Relaxed structures from a DFT study of a regular Si-N bond near the interface of Si3N4 on the polar faces of GaN

They can include metastable forms and reference structures, such as a clean host or a free molecule. Learned potentials proposed many of the starting structures, and made any amorphous part.

A reaction's end (FGa75H22N146Si50), relaxed in r2SCAN:
294
Lattice="11.4786 0 0 -0.4415 11.4701 0 -0.2932 -0.2245 23.9293" pbc="T T T"
H 7.212 10.39 0.009
N 10.119 1.24 0.397
N 0.058 6.64 0.544
N 6.705 2.031 0.662
N 9.207 4.436 0.658
N 1.715 0.499 0.824
N 0.772 3.566 0.812
N 6.255 5.055 0.843
N 3.122 5.783 0.835
N 2.177 8.857 0.82
N 10.567 9.683 0.762
N 4.294 11.043 0.796
N 4.09 2.69 0.906
N 8.357 7.428 0.929
N 5.293 8.105 0.893
N 7.404 10.472 0.998
Ga 8.699 2.53 1.106
Ga 2.675 4.037 1.288
Ga 1.815 7.012 1.34
Ga 10.192 7.881 1.339
Ga 9.234 10.993 1.297
Ga 0.371 1.708 1.357
Ga 10.992 4.891 1.407
Ga 4.804 6.296 1.402
Ga 0.875 10.219 1.353
Ga 6.469 0.262 1.468
Ga 3.414 0.935 1.46
Ga 7.952 5.644 1.502
Ga 7.021 8.66 1.544
Ga 3.916 9.313 1.518
Ga 5.738 3.393 1.713
N 8.744 2.508 3.158
N 0.348 1.75 3.32
N 2.603 3.994 3.31
N 10.979 4.837 3.325
N 1.713 7.089 3.328
N 10.136 7.872 3.302
N 0.834 10.145 3.328
N 9.222 10.95 3.276
N 6.532 0.233 3.393
N 3.479 0.959 3.412
N 7.916 5.589 3.41
N 4.841 6.332 3.38
N 3.918 9.371 3.426
N 7.016 8.637 3.451
N 5.701 3.309 3.556
Ga 10.076 1.256 3.95
Ga 3.042 5.793 3.943
Ga 1.684 0.463 3.984
Ga 7.04 1.995 4.028
Ga 3.884 2.747 4.047
Ga 0.838 3.525 3.953
Ga 9.224 4.266 3.956
Ga -0.034 6.61 4.002
Ga 8.386 7.379 4.025
Ga 2.124 8.864 4.011
Ga 10.55 9.671 3.96
Ga 7.464 10.444 4.001
Ga 6.147 5.115 4.095
Ga 5.243 8.099 4.062
Ga 4.338 11.167 4.066
N 1.69 0.466 5.948
N 10.088 1.241 5.917
N 0.824 3.52 5.915
N 9.22 4.27 5.908
N 3.031 5.806 5.919
N -0.061 6.591 5.945
N 10.535 9.665 5.916
N 7.455 10.428 5.946
N 7.02 1.989 5.962
N 3.903 2.753 5.984
N 6.13 5.062 6.007
N 8.356 7.364 5.957
N 5.234 8.107 5.989
N 2.13 8.882 5.955
N 4.347 11.17 5.998
Ga 6.561 0.208 6.617
Ga 3.446 0.975 6.625
Ga 0.38 1.746 6.599
Ga 8.777 2.501 6.6
Ga 5.675 3.259 6.599
Ga 2.578 4.035 6.601
Ga 10.991 4.791 6.567
Ga 7.91 5.569 6.572
Ga 4.778 6.317 6.612
Ga 1.72 7.086 6.579
Ga 10.118 7.894 6.595
Ga 7.01 8.636 6.58
Ga 3.894 9.378 6.608
Ga 0.812 10.16 6.615
Ga 9.22 10.926 6.595
N 8.761 2.501 8.538
N 5.665 3.242 8.54
N 10.995 4.792 8.518
N 7.888 5.571 8.498
N 4.782 6.295 8.548
N 1.718 7.09 8.518
N 10.113 7.912 8.538
N 6.996 8.634 8.515
N 3.889 9.362 8.54
N 6.545 0.197 8.563
N 3.444 0.973 8.571
N 0.385 1.735 8.57
N 2.575 4.024 8.551
N 0.815 10.152 8.577
N 9.214 10.916 8.552
Ga 9.212 4.306 9.125
Ga -0.054 6.603 9.127
Ga 8.338 7.362 9.116
Ga 5.231 8.089 9.14
Ga 10.089 1.229 9.192
Ga 6.99 1.984 9.19
Ga 3.895 2.756 9.221
Ga 0.831 3.517 9.236
Ga 6.13 5.023 9.154
Ga 3.008 5.803 9.203
Ga 2.131 8.861 9.214
Ga 7.445 10.403 9.19
Ga 4.312 11.144 9.179
Ga 1.702 0.448 9.271
Ga 10.545 9.687 9.28
N 9.196 4.34 11.039
N -0.067 6.631 11.042
N 8.339 7.378 11.023
N 10.059 1.239 11.125
N 6.986 1.962 11.148
N 6.136 4.983 11.099
N 2.995 5.799 11.143
N 5.236 8.045 11.068
N 7.423 10.395 11.149
N 4.268 11.093 11.106
N 1.704 0.426 11.239
N 3.89 2.757 11.169
N 0.823 3.525 11.228
N 2.138 8.83 11.164
N 10.547 9.742 11.304
Ga 10.956 4.865 11.649
Ga 6.466 0.157 11.713
Ga 8.769 2.563 11.684
Ga 7.866 5.622 11.704
Ga 4.79 6.246 11.7
Ga 10.085 7.896 11.724
Ga 6.99 8.586 11.694
Ga 3.922 9.281 11.748
Ga 0.347 1.708 11.845
Ga 5.661 3.216 11.78
Ga 1.663 7.05 11.81
Ga 3.471 0.961 11.865
Ga 2.597 4.049 11.933
Ga 9.119 10.999 11.874
Ga 0.923 10.104 11.998
H 3.67 1.094 13.432
H 0.217 1.51 13.381
N 6.095 0.004 13.541
N 8.934 2.941 13.528
N 10.78 5.19 13.573
N 8.068 5.763 13.614
N 5 6.086 13.591
N 9.978 7.812 13.616
N 6.967 8.265 13.572
N 1.378 7.124 13.726
N 4.045 8.671 13.724
N 2.941 4.261 13.806
N 9.023 -0.024 13.907
N 5.575 3.125 13.869
N 1.567 9.817 13.928
H -0.026 4.53 14.001
H 6.546 3.384 14.086
Si 9.135 4.56 14.068
Si 8.382 7.406 14.136
H 4.25 9.604 14.115
Si 5.479 7.596 14.178
Si -0.241 6.826 14.258
H 0.444 2.666 14.442
Si 4.545 4.639 14.365
Si 2.365 8.329 14.464
H 9.328 10.958 14.463
Si 5.625 1.33 14.595
Si 6.958 11.155 14.604
Si 8.838 1.702 14.689
N 0.542 3.402 15.145
Si 0.904 10.604 15.226
N 7.272 1.355 15.274
Si 2.167 3.894 15.282
N 1.546 0.806 15.516
N 10.674 10.654 15.617
N 9.176 4.305 15.731
N 8.44 7.831 15.838
N 4.662 0.462 15.89
N 10.108 1.825 15.857
N 3.363 2.739 15.874
N 5.668 7.629 15.883
N 6.573 10.143 15.895
N -0.426 6.757 15.999
N 4.701 4.826 16.092
N 2.777 8.03 16.143
Si -0.092 0.807 16.24
Si 10.592 3.448 16.161
Si 3.043 1.172 16.299
H 8.991 5.08 16.354
N 1.939 5.245 16.408
Si 7.011 8.56 16.426
Si 9.764 7.547 16.891
Si 4.348 7.915 16.873
N 1.265 10.01 16.858
Si 5.256 10.846 16.897
Si 4.553 3.337 17.002
H 6.482 2.123 17.144
Si 0.473 5.739 17.145
Si 3.432 5.373 17.215
Si -0.391 10.187 17.242
N 4.219 9.566 17.492
N 11.048 4.202 17.596
Si 2.491 9.167 17.575
N 5.707 2.379 17.76
N -0.143 0.318 17.949
H 6.723 6.016 17.936
N 10.267 8.91 17.883
N 2.685 1.302 17.978
N 6.788 0.061 18.133
N 9.323 6.411 18.092
N 4.052 6.698 18.076
N 7.048 8.732 18.135
N 3.498 3.986 18.214
H 2.123 0.563 18.372
N 0.524 6.782 18.549
Si 7.335 10.334 18.834
Si 7.869 5.96 18.861
N 9.583 2.204 18.991
Si 2.765 2.685 18.993
Si 10.002 3.874 19.011
Si 5.963 1.25 19.179
Si 10.291 0.681 19.296
H 8.593 2.169 19.285
N 2.092 8.875 19.309
N 8.306 4.416 19.395
Si 10.516 6.483 19.357
N 8.945 10.656 19.402
Si 10.097 9.298 19.586
Si 6.478 8.122 19.71
Si 4.208 6.327 19.805
Si 1.524 7.314 19.888
N 4.957 -0.089 19.992
N 1.348 2.993 19.973
N 10.918 4.95 20.044
N 3.989 2.354 20.19
N 2.477 5.933 20.162
N 4.857 7.949 20.239
N 6.852 2.164 20.297
N 5.259 4.953 20.318
N 7.47 6.883 20.29
N 9.886 7.781 20.288
N 6.635 9.754 20.304
Si 7.087 3.801 20.463
N -0.026 9.914 20.523
N 2.2 0.344 20.598
Si 1.14 4.643 20.605
Si 1.727 10.084 20.575
Si 4.765 9.723 20.78
Si 3.848 0.813 20.884
N 10.889 0.908 20.988
Si 1.028 1.554 20.965
H -0.422 10.712 21.035
Si 4.372 3.733 21.079
Si 8.696 7.405 21.461
H 0.126 8.245 21.541
H 7.64 0.904 21.578
N 0.684 7.391 21.56
F 2.967 4.189 21.724
N 3.11 9.822 21.709
Si 7.252 10.075 21.906
N 8.319 0.284 22.078
N 7.47 4.321 22.131
N 0.684 4.794 22.31
N 8.244 8.776 22.341
Si 9.756 1.249 22.386
N 9.564 6.081 22.371
N 5.533 10.001 22.42
N 10.037 3.026 22.477
N 4.29 0.851 22.552
N 1.267 2.062 22.554
N 5.098 3.45 22.572
Si -0.16 6.249 22.631
H 5.609 6.147 22.655
Si 9.02 4.438 22.782
Si 0.252 3.318 23.016
Si 6.046 4.782 22.998
Si 4.064 10.675 22.962
H 1.465 1.308 23.234
Si 4.899 2.086 23.499
H 1.964 8.63 23.727
H 10.18 9.426 23.67
H 8.014 7.347 23.844
H 5.03 7.959 23.803

A reaction's end (FGa75H22N146Si50), relaxed in r2SCAN:
294
Lattice="11.4786 0 0 -0.4415 11.4701 0 -0.2932 -0.2245 23.9293" pbc="T T T"
H 7.254 10.299 0.021
N 10.165 1.235 0.443
N 0.041 6.631 0.543
N 9.191 4.403 0.684
N 1.691 0.436 0.838
N 6.997 1.965 0.798
N 3.842 2.719 0.837
N 0.771 3.573 0.832
N 6.137 4.981 0.77
N 2.172 8.855 0.84
N 10.544 9.638 0.78
N 4.305 11.088 0.781
N 3.068 5.791 0.861
N 8.312 7.355 0.927
N 5.278 8.075 0.921
N 7.425 10.407 1.01
Ga 8.743 2.498 1.249
Ga 10.139 7.843 1.344
Ga 9.238 10.975 1.314
Ga 6.532 0.272 1.444
Ga 0.407 1.682 1.354
Ga 5.698 3.171 1.407
Ga 10.954 4.877 1.415
Ga 1.767 7.048 1.399
Ga 0.848 10.185 1.377
Ga 3.378 0.901 1.45
Ga 2.584 4.076 1.459
Ga 7.855 5.56 1.46
Ga 4.787 6.267 1.456
Ga 3.925 9.334 1.493
Ga 7.009 8.618 1.556
N 0.362 1.745 3.333
N 8.801 2.506 3.268
N 10.972 4.834 3.337
N 10.113 7.848 3.308
N 9.226 10.94 3.295
N 6.537 0.197 3.399
N 3.478 0.952 3.402
N 5.658 3.261 3.369
N 2.577 4.014 3.396
N 7.879 5.551 3.381
N 4.814 6.312 3.402
N 1.7 7.086 3.362
N 3.913 9.365 3.416
N 0.82 10.124 3.356
N 7.008 8.613 3.463
Ga 1.685 0.452 3.984
Ga 10.097 1.239 3.989
Ga 7.017 1.995 3.958
Ga 3.905 2.737 4.025
Ga 0.808 3.512 3.994
Ga 9.215 4.267 3.982
Ga 6.111 5.025 4.028
Ga 3.027 5.806 4.007
Ga -0.053 6.602 4.02
Ga 8.357 7.337 4.017
Ga 2.127 8.868 4.024
Ga 10.536 9.649 3.973
Ga 7.461 10.429 4.005
Ga 5.235 8.089 4.061
Ga 4.348 11.16 4.055
N 7.01 1.988 5.929
N 0.814 3.512 5.949
N 9.219 4.276 5.932
N 10.532 9.649 5.934
N 1.691 0.459 5.957
N 10.097 1.225 5.953
N 3.904 2.746 5.975
N 6.119 5.033 5.965
N 3.024 5.806 5.959
N -0.063 6.584 5.964
N 8.347 7.345 5.957
N 5.23 8.096 5.993
N 2.132 8.876 5.971
N 7.458 10.416 5.957
N 4.346 11.162 5.998
Ga 6.563 0.21 6.599
Ga 3.448 0.967 6.621
Ga 0.383 1.733 6.622
Ga 8.766 2.493 6.585
Ga 5.676 3.243 6.593
Ga 2.579 4.022 6.607
Ga 10.984 4.788 6.591
Ga 7.889 5.554 6.565
Ga 4.79 6.301 6.606
Ga 1.713 7.089 6.6
Ga 10.106 7.88 6.602
Ga 7.008 8.627 6.577
Ga 3.897 9.373 6.613
Ga 0.811 10.153 6.621
Ga 9.22 10.913 6.609
N 8.761 2.498 8.537
N 5.669 3.238 8.543
N 10.995 4.791 8.542
N 7.883 5.566 8.501
N 4.791 6.29 8.549
N 1.719 7.09 8.538
N 6.999 8.629 8.52
N 6.55 0.196 8.559
N 3.447 0.969 8.575
N 0.392 1.729 8.595
N 2.579 4.019 8.561
N 10.112 7.906 8.55
N 3.894 9.358 8.551
N 0.819 10.15 8.591
N 9.217 10.91 8.568
Ga 9.208 4.301 9.129
Ga -0.052 6.602 9.14
Ga 8.337 7.356 9.121
Ga 5.236 8.084 9.142
Ga 10.089 1.228 9.195
Ga 6.995 1.98 9.189
Ga 3.9 2.751 9.22
Ga 0.835 3.514 9.245
Ga 6.131 5.018 9.159
Ga 3.015 5.801 9.202
Ga 2.136 8.861 9.225
Ga 7.446 10.399 9.188
Ga 4.32 11.143 9.176
Ga 1.709 0.444 9.284
Ga 10.548 9.682 9.285
N 8.346 7.378 11.035
N 10.065 1.243 11.134
N 9.2 4.341 11.051
N 6.143 4.985 11.108
N 3.006 5.802 11.146
N -0.058 6.635 11.058
N 5.246 8.048 11.076
N 4.278 11.095 11.111
N 6.994 1.961 11.155
N 3.897 2.758 11.173
N 0.829 3.527 11.24
N 2.147 8.833 11.18
N 7.431 10.395 11.155
N 1.719 0.429 11.266
N 10.556 9.744 11.316
Ga 6.478 0.156 11.714
Ga 8.775 2.565 11.697
Ga 10.961 4.868 11.655
Ga 7.873 5.623 11.715
Ga 4.799 6.252 11.706
Ga 10.093 7.898 11.732
Ga 6.999 8.588 11.703
Ga 5.67 3.218 11.778
Ga 1.676 7.051 11.818
Ga 3.933 9.284 11.753
Ga 3.491 0.965 11.865
Ga 0.352 1.711 11.854
Ga 2.604 4.053 11.928
Ga 9.128 11 11.87
Ga 0.931 10.104 12.012
H 3.763 1.118 13.445
H 0.208 1.517 13.391
N 6.103 -0.011 13.544
N 8.946 2.948 13.548
N 10.792 5.198 13.585
N 8.081 5.774 13.631
N 5.013 6.099 13.601
N 9.996 7.819 13.627
N 6.982 8.279 13.591
N 1.401 7.123 13.739
N 4.058 8.677 13.743
N 2.949 4.274 13.801
N 9.027 -0.012 13.93
N 5.578 3.13 13.864
H -0.015 4.534 14.005
N 1.568 9.811 13.958
H 6.55 3.378 14.088
Si 9.149 4.57 14.081
Si 8.4 7.417 14.147
H 4.262 9.614 14.127
Si 5.495 7.606 14.195
Si -0.22 6.834 14.264
Si 4.556 4.646 14.358
H 0.448 2.657 14.452
Si 2.383 8.331 14.482
H 9.325 10.961 14.48
Si 5.597 1.321 14.573
Si 6.96 11.166 14.615
Si 8.835 1.709 14.708
N 0.55 3.397 15.152
N 7.256 1.366 15.275
Si 2.174 3.901 15.271
Si 0.894 10.593 15.251
N 1.52 0.8 15.505
N 9.2 4.322 15.747
N 10.669 10.64 15.673
N 3.367 2.73 15.845
N 4.655 0.448 15.9
N 10.096 1.831 15.906
N 5.692 7.641 15.905
N 8.466 7.853 15.852
N 6.588 10.165 15.923
N -0.392 6.782 16.011
N 4.708 4.825 16.088
Si 10.611 3.455 16.172
N 2.803 8.033 16.169
Si -0.103 0.799 16.279
Si 3.021 1.168 16.279
H 9.038 5.11 16.36
N 1.953 5.247 16.405
Si 7.037 8.58 16.441
Si 9.8 7.577 16.896
Si 4.374 7.916 16.904
N 1.286 10.019 16.892
Si 5.27 10.854 16.916
Si 4.54 3.33 16.978
H 6.425 2.047 17.058
Si 3.448 5.383 17.212
Si 0.496 5.748 17.152
Si -0.367 10.191 17.294
N 4.246 9.569 17.527
N 11.069 4.204 17.612
Si 2.509 9.159 17.6
N 5.699 2.349 17.714
H 6.799 6.035 17.839
N 2.6 1.34 17.93
N 10.292 8.912 17.933
N -0.145 0.31 18
N 9.386 6.426 18.085
N 4.067 6.689 18.106
N 6.857 0.11 18.168
N 3.502 3.984 18.197
N 7.087 8.758 18.152
H 2.056 0.598 18.343
H 8.744 2.129 18.648
N 0.585 6.754 18.578
Si 7.917 5.981 18.794
Si 2.671 2.72 18.939
Si 7.372 10.351 18.879
Si 10.059 3.879 19.05
Si 5.918 1.263 19.146
N 9.642 2.198 19.12
N 8.351 4.415 19.332
N 2.105 8.841 19.332
Si 10.364 0.678 19.417
Si 10.556 6.507 19.371
N 8.977 10.668 19.503
Si 10.104 9.291 19.638
Si 6.498 8.117 19.718
Si 4.266 6.274 19.84
N 4.98 -0.066 19.947
Si 1.593 7.259 19.931
N 1.286 3.019 19.956
N 3.794 2.299 20.145
N 10.922 4.972 20.075
N 5.424 4.898 20.175
N 2.536 5.831 20.215
N 7.49 6.849 20.25
N 9.88 7.769 20.309
N 4.89 7.924 20.267
N 6.642 9.746 20.317
N 6.391 2.465 20.363
Si 7.118 4.021 20.437
N 2.139 0.314 20.507
Si 1.124 4.651 20.597
N -0.031 9.882 20.588
Si 1.716 10.058 20.579
Si 3.775 0.727 20.801
Si 4.891 3.366 20.758
Si 4.78 9.727 20.804
N 10.99 0.93 21.135
Si 1.131 1.595 21.05
H -0.391 10.691 21.11
N 0.676 7.36 21.533
Si 8.686 7.368 21.47
H 0.135 8.223 21.489
N 3.14 9.894 21.665
Si 7.259 10.089 21.917
N 8.367 0.281 22.149
N 7.384 4.261 22.174
N 0.786 4.833 22.319
N 8.204 8.741 22.326
N 4.526 3.645 22.423
N 9.547 6.023 22.365
N 5.532 10.146 22.404
H 7.567 0.821 22.502
N 4.085 0.937 22.478
Si 9.809 1.254 22.496
N 1.682 2.301 22.534
N 10.136 3.03 22.521
H 5.62 6.124 22.56
Si -0.162 6.239 22.636
Si 8.981 4.387 22.833
F 3.325 6.838 22.767
Si 5.818 4.721 22.941
Si 3.438 2.405 23.041
Si 0.389 3.353 23.036
Si 4.054 10.822 22.957
H 3.017 6.149 23.477
H 1.962 8.589 23.749
H 10.176 9.397 23.688
H 7.959 7.284 23.846
H 4.962 7.856 23.828

A reaction's end (FGa75H22N146Si50), relaxed in r2SCAN:
294
Lattice="11.4786 0 0 -0.4415 11.4701 0 -0.2932 -0.2245 23.9293" pbc="T T T"
H 7.322 10.362 0.04
N 0.065 6.645 0.55
N 10.162 1.276 0.572
N 9.209 4.456 0.699
N 7.03 2.006 0.83
N 0.759 3.562 0.828
N 6.208 5.051 0.793
N 2.196 8.896 0.839
N 10.576 9.694 0.797
N 4.338 11.109 0.814
N 1.734 0.527 0.864
N 3.999 2.751 0.947
N 3.096 5.804 0.851
N 8.352 7.417 0.938
N 5.295 8.11 0.912
N 7.449 10.441 1.036
Ga 8.792 2.514 1.267
Ga 2.607 4.102 1.413
Ga 10.98 4.907 1.438
Ga 4.79 6.291 1.425
Ga 1.817 7.055 1.359
Ga 10.182 7.89 1.352
Ga 0.881 10.242 1.385
Ga 9.257 11.03 1.364
Ga 6.568 0.311 1.476
Ga 3.441 0.942 1.499
Ga 0.373 1.712 1.465
Ga 5.82 3.253 1.518
Ga 7.911 5.628 1.497
Ga 3.948 9.36 1.519
Ga 7.03 8.655 1.571
N 8.822 2.537 3.309
N 1.722 7.115 3.348
N 10.144 7.88 3.318
N 9.245 10.959 3.343
N 6.563 0.227 3.427
N 3.506 0.974 3.437
N 0.387 1.762 3.408
N 5.709 3.303 3.443
N 2.595 4.023 3.38
N 10.998 4.855 3.356
N 7.915 5.59 3.411
N 4.843 6.34 3.394
N 3.937 9.389 3.432
N 0.849 10.165 3.358
N 7.028 8.639 3.477
Ga 1.718 0.475 4.028
Ga 10.108 1.262 4.028
Ga 7.055 2.019 4.006
Ga 3.93 2.771 4.037
Ga 0.84 3.542 4.017
Ga 9.24 4.293 4.007
Ga 3.05 5.824 3.977
Ga -0.022 6.628 4.022
Ga 8.389 7.375 4.033
Ga 2.146 8.887 4.025
Ga 10.565 9.677 3.989
Ga 7.482 10.45 4.031
Ga 6.142 5.078 4.056
Ga 5.256 8.106 4.07
Ga 4.377 11.181 4.079
N 3.042 5.82 5.946
N 10.556 9.666 5.949
N 1.713 0.473 5.988
N 10.113 1.242 5.987
N 7.03 2.002 5.966
N 3.922 2.765 5.987
N 0.834 3.531 5.97
N 9.238 4.295 5.957
N 6.139 5.059 5.989
N -0.045 6.601 5.968
N 8.369 7.369 5.972
N 5.247 8.113 6.002
N 2.148 8.893 5.974
N 7.473 10.431 5.98
N 4.364 11.177 6.018
Ga 6.58 0.222 6.621
Ga 3.471 0.987 6.637
Ga 0.402 1.75 6.64
Ga 8.785 2.512 6.61
Ga 5.693 3.264 6.604
Ga 2.599 4.043 6.614
Ga 11.003 4.808 6.602
Ga 7.91 5.577 6.58
Ga 4.799 6.319 6.611
Ga 1.733 7.1 6.596
Ga 10.128 7.898 6.612
Ga 7.023 8.641 6.591
Ga 3.913 9.387 6.62
Ga 0.831 10.166 6.639
Ga 9.237 10.925 6.625
N 7.894 5.578 8.513
N 1.73 7.095 8.537
N 7.008 8.634 8.531
N 6.559 0.2 8.576
N 3.461 0.978 8.589
N 0.404 1.737 8.611
N 8.771 2.506 8.557
N 5.678 3.247 8.553
N 2.591 4.027 8.569
N 11.008 4.799 8.551
N 4.798 6.297 8.555
N 10.124 7.915 8.56
N 3.904 9.364 8.556
N 0.832 10.158 8.606
N 9.228 10.915 8.583
Ga 9.218 4.312 9.132
Ga -0.041 6.609 9.143
Ga 8.348 7.365 9.13
Ga 5.245 8.089 9.148
Ga 10.099 1.233 9.203
Ga 7 1.985 9.197
Ga 3.911 2.761 9.228
Ga 6.141 5.026 9.162
Ga 3.024 5.808 9.206
Ga 2.148 8.864 9.225
Ga 7.455 10.403 9.197
Ga 4.328 11.147 9.185
Ga 1.723 0.452 9.294
Ga 0.847 3.523 9.251
Ga 10.559 9.688 9.296
N 8.349 7.38 11.042
N 10.067 1.24 11.14
N 9.202 4.342 11.05
N 6.148 4.983 11.11
N 3.009 5.799 11.149
N -0.057 6.634 11.06
N 5.248 8.043 11.081
N 4.277 11.09 11.118
N 6.99 1.955 11.161
N 3.903 2.758 11.181
N 0.833 3.526 11.246
N 2.152 8.826 11.176
N 7.431 10.39 11.159
N 1.728 0.43 11.279
N 10.561 9.744 11.325
Ga 6.478 0.148 11.72
Ga 8.771 2.563 11.681
Ga 10.962 4.865 11.651
Ga 7.875 5.623 11.713
Ga 4.801 6.244 11.707
Ga 10.095 7.899 11.735
Ga 6.998 8.585 11.707
Ga 5.675 3.218 11.787
Ga 1.678 7.047 11.813
Ga 3.934 9.277 11.756
Ga 3.502 0.966 11.868
Ga 0.353 1.71 11.855
Ga 2.607 4.051 11.93
Ga 9.125 10.997 11.872
Ga 0.939 10.098 12.004
H 0.196 1.509 13.389
N 6.08 -0.044 13.546
H 3.811 1.135 13.458
N 8.902 2.943 13.528
N 10.779 5.182 13.578
N 8.071 5.765 13.63
N 5.012 6.075 13.602
N 9.989 7.805 13.629
N 6.972 8.268 13.594
N 1.394 7.104 13.732
N 4.059 8.648 13.74
N 2.954 4.254 13.802
N 8.994 -0.032 13.911
N 5.574 3.118 13.872
N 1.611 9.792 13.927
H -0.026 4.52 13.996
H 6.546 3.355 14.103
Si 9.131 4.555 14.072
Si 8.389 7.405 14.143
H 4.259 9.585 14.124
Si 5.486 7.584 14.191
Si -0.227 6.815 14.253
H 0.454 2.653 14.41
Si 4.556 4.627 14.365
H 9.307 10.947 14.449
Si 2.387 8.302 14.473
Si 5.558 1.295 14.559
Si 6.935 11.141 14.619
Si 8.799 1.692 14.67
N 0.552 3.378 15.126
Si 0.929 10.571 15.21
N 7.23 1.344 15.268
Si 2.172 3.884 15.263
N 1.534 0.78 15.47
N 10.691 10.594 15.559
N 9.188 4.291 15.737
N 10.099 1.807 15.808
N 8.443 7.832 15.849
N 4.624 0.427 15.901
N 3.351 2.714 15.859
N 5.661 7.613 15.9
N 6.563 10.141 15.931
N -0.397 6.754 15.995
Si 10.609 3.422 16.136
N 4.695 4.806 16.102
Si -0.114 0.763 16.157
N 2.782 8.009 16.166
Si 3.002 1.155 16.294
H 9.045 5.085 16.348
N 1.948 5.232 16.387
Si 7.003 8.546 16.437
Si 9.793 7.548 16.866
Si 4.35 7.898 16.906
N 1.278 10.012 16.869
Si 5.227 10.834 16.912
Si 4.514 3.317 16.993
H 6.374 2.014 17.065
Si 0.494 5.722 17.133
Si 3.428 5.365 17.215
Si -0.391 10.163 17.201
N 4.211 9.548 17.534
N 11.074 4.183 17.572
Si 2.479 9.137 17.6
N 5.663 2.332 17.729
H 6.786 6.04 17.818
N -0.203 0.287 17.855
N 10.307 8.879 17.873
N 2.569 1.326 17.955
N 9.384 6.406 18.059
N 4.029 6.675 18.115
N 6.995 8.703 18.147
N 6.777 0.081 18.167
N 3.464 3.969 18.212
H 2.004 0.583 18.337
H 8.6 2.243 18.262
N 0.594 6.706 18.578
N 9.475 2.203 18.775
Si 7.903 6 18.772
Si 7.284 10.298 18.838
Si 2.679 2.694 18.99
Si 9.997 3.86 18.956
Si 10.153 0.67 19.113
Si 5.884 1.257 19.169
N 8.334 4.439 19.305
Si 10.551 6.461 19.35
N 2.079 8.82 19.348
N 8.897 10.603 19.322
Si 10.078 9.268 19.564
Si 6.458 8.092 19.738
Si 4.25 6.247 19.839
Si 1.585 7.223 19.939
N 4.934 -0.062 19.998
N 10.895 4.904 20.032
N 1.313 2.962 20.066
N 3.835 2.298 20.172
N 5.417 4.899 20.15
N 7.493 6.854 20.238
N 2.533 5.809 20.291
N 9.898 7.745 20.273
N 4.857 7.897 20.304
N 6.609 9.732 20.32
N 6.439 2.472 20.354
Si 7.134 4.047 20.425
N -0.077 9.882 20.541
N 2.086 0.312 20.577
Si 1.073 4.595 20.634
Si 1.68 10.041 20.593
N 10.733 0.941 20.696
Si 4.955 3.36 20.759
Si 4.767 9.736 20.824
Si 3.728 0.743 20.863
Si 0.851 1.469 20.889
H -0.478 10.721 20.967
Si 8.707 7.36 21.451
H 0.106 8.147 21.512
N 0.691 7.311 21.557
N 3.12 9.895 21.703
Si 7.286 10.08 21.913
N 7.389 4.406 22.139
N 8.485 0.21 22.206
N 0.685 4.707 22.331
N 8.216 8.722 22.304
Si 9.973 1.254 22.365
N 9.564 6.046 22.367
N 5.544 10.134 22.421
N 4.095 0.931 22.535
N 9.927 3.057 22.481
N 4.818 3.629 22.451
N 0.449 1.605 22.607
F 2.446 2.933 22.639
H 5.517 6.199 22.595
H 7.758 0.752 22.69
Si -0.16 6.19 22.665
Si 8.937 4.439 22.839
Si 5.909 4.824 22.966
Si 4.08 10.811 22.994
Si 0.106 3.265 23.059
Si 3.878 2.463 23.19
H 1.038 1.045 23.291
H 1.974 8.671 23.747
H 10.191 9.458 23.707
H 5.039 7.946 23.822
H 8.003 7.345 23.854
